Relaxed surfaces of LuPtAs (P-6m2)

Miller indices refer to the conventional cell with roughly a = 4.2 Å, c = 3.8 Å. A slab's termination, or an adsorbate's site, needn't be the most stable one. Unless it was free, the lattice is the bulk crystal's, which may come from another functional.

A (10-11) slab (6 As, 6 Lu and 6 Pt atoms), relaxed in r2SCAN with the first 6 atoms held:
18
Lattice="4.2259 0 0 2.113 5.251 0 0 0 29.2369" pbc="T T F"
Pt 4.226 0.649 12.869
Lu 2.113 2.85 13.306
As 4.226 5.05 13.744
Pt 4.226 3.35 15.493
Lu 4.226 0.299 15.931
As 2.113 2.499 16.368
As 2.113 4.596 7.911
Pt 2.113 0.536 8.121
Lu 4.226 2.539 8.168
Pt 2.113 3.134 10.044
Lu 2.113 0.054 10.762
As 4.226 2.384 11.167
Pt 2.113 0.757 18.084
Lu 4.226 2.969 18.605
As 2.113 5.172 18.967
Pt 2.113 3.542 20.787
Lu 2.113 0.556 20.991
As 4.226 2.655 21.652

A (11-22) slab (20 As, 20 Lu and 20 Pt atoms), relaxed in r2SCAN with the first 18 atoms held:
60
Lattice="5.6601 0 0 0 14.639 0 0 0 29.2967" pbc="T T F"
As 3.758 2.44 13.243
Lu 0.928 3.66 13.243
Pt 3.758 4.88 13.243
As 3.758 9.759 13.243
Lu 0.928 10.979 13.243
Pt 3.758 12.199 13.243
Lu 5.01 0 14.648
Pt 2.18 1.22 14.648
As 2.18 6.1 14.648
Lu 5.01 7.319 14.648
Pt 2.18 8.539 14.648
As 2.18 13.419 14.648
As 0.602 2.44 16.054
Lu 3.433 3.66 16.054
Pt 0.602 4.88 16.054
As 0.602 9.759 16.054
Lu 3.433 10.979 16.054
Pt 0.602 12.199 16.054
As 4.644 9.59 7.321
Lu 1.488 10.876 7.928
Pt 4.346 11.946 7.924
As 2.616 13.562 8.51
As 2.808 6.209 8.903
Pt 3.017 8.682 9.001
Lu 0.007 7.495 9.178
Lu 5.442 14.402 9.199
Pt 2.754 1.156 9.432
As 0.921 2.616 10.049
Pt 1.277 5 10.378
Lu 4.15 10.952 10.446
Pt 1.467 12.299 10.448
Lu 3.901 3.775 10.469
As 1.314 9.799 10.489
Pt 5.368 1.282 11.754
As 5.321 6.099 11.84
Lu 2.581 7.343 11.785
As 5.324 13.419 11.832
Lu 2.457 0.064 11.879
Pt 5.457 8.54 11.927
Lu 1.903 0.064 17.418
Pt 4.563 8.54 17.37
Pt 4.652 1.282 17.543
As 4.699 6.099 17.456
Lu 1.779 7.343 17.512
As 4.696 13.419 17.465
Lu 0.459 3.775 18.828
As 3.046 9.799 18.807
Pt 2.893 12.299 18.848
Pt 3.083 5 18.919
Lu 0.21 10.952 18.85
As 3.439 2.616 19.247
Pt 1.606 1.156 19.865
Lu 4.353 7.495 20.119
Lu 4.579 14.402 20.098
Pt 1.343 8.682 20.295
As 1.552 6.209 20.394
As 1.744 13.562 20.786
Lu 2.872 10.876 21.369
Pt 0.014 11.946 21.372
As 5.376 9.59 21.976

A (0001) slab (8 As, 8 Lu and 8 Pt atoms), relaxed in r2SCAN with the first 10 atoms held:
24
Lattice="4.2259 0 0 0 7.3195 0 0 0 30.302" pbc="T T F"
As 2.113 1.22 13.268
Pt 0 2.44 13.268
As 0 4.88 13.268
Pt 2.113 6.1 13.268
Lu 0 0 15.151
Lu 2.113 3.66 15.151
As 2.113 1.22 17.034
Pt 0 2.44 17.034
As 0 4.88 17.034
Pt 2.113 6.1 17.034
Lu 0 7.161 8.13
As 2.113 1.338 9.055
As 0 4.784 9.395
Pt 0 2.362 9.657
Pt 2.113 6.141 9.757
Lu 2.113 3.641 11.304
Lu 0 0.014 11.44
Lu 2.113 3.674 18.862
Lu 0 7.301 18.998
Pt 0 2.481 20.545
Pt 2.113 6.021 20.644
As 2.113 1.125 20.907
As 0 4.998 21.247
Lu 2.113 3.501 22.172

A (10-12) slab (18 As, 18 Lu and 18 Pt atoms), relaxed in r2SCAN with the first 24 atoms held:
54
Lattice="8.2313 0 0 0 8.4518 0 0 0 30.3077" pbc="T T F"
As 3.669 2.113 12.085
As 3.669 6.339 12.085
Lu 6.699 2.113 12.643
Lu 6.699 6.339 12.643
Pt 1.499 2.113 13.201
Pt 1.499 6.339 13.201
As 0.414 0 13.759
As 0.414 4.226 13.759
Lu 3.445 0 14.317
Lu 3.445 4.226 14.317
Pt 6.476 0 14.875
Pt 6.476 4.226 14.875
As 5.391 2.113 15.433
As 5.391 6.339 15.433
Lu 0.191 2.113 15.991
Lu 0.191 6.339 15.991
Pt 3.222 2.113 16.549
Pt 3.222 6.339 16.549
As 2.137 0 17.107
As 2.137 4.226 17.107
Lu 5.168 0 17.665
Lu 5.168 4.226 17.665
Pt 8.199 0 18.223
Pt 8.199 4.226 18.223
Lu 0.422 8.448 7.911
As 2.064 2.029 8.332
As 2.067 6.419 8.336
Pt 2.867 4.224 8.467
Pt 3.343 8.451 8.905
Lu 4.804 2.389 9.548
Lu 4.808 6.062 9.547
Pt 8.125 2.033 9.808
Pt 8.129 6.416 9.814
As 6.581 8.449 9.767
As 6.947 4.226 10.105
Lu 1.633 4.217 10.924
Lu 1.639 0.006 11.041
Pt 4.833 0 11.487
Pt 4.992 4.226 11.804
As 7.009 2.114 18.72
As 7.27 6.339 19.009
Lu 1.862 2.112 19.267
Lu 2.157 6.338 19.327
Pt 4.718 2.115 19.83
Pt 4.998 6.343 19.803
As 3.951 4.349 20.833
As 3.948 8.335 20.83
Lu 6.839 0.247 20.872
Lu 6.84 3.979 20.873
Pt 1.482 0.081 21.279
Pt 1.483 4.142 21.267
As 0.169 6.34 21.424
As 0.324 2.113 22.312
Lu 3.131 2.117 22.279
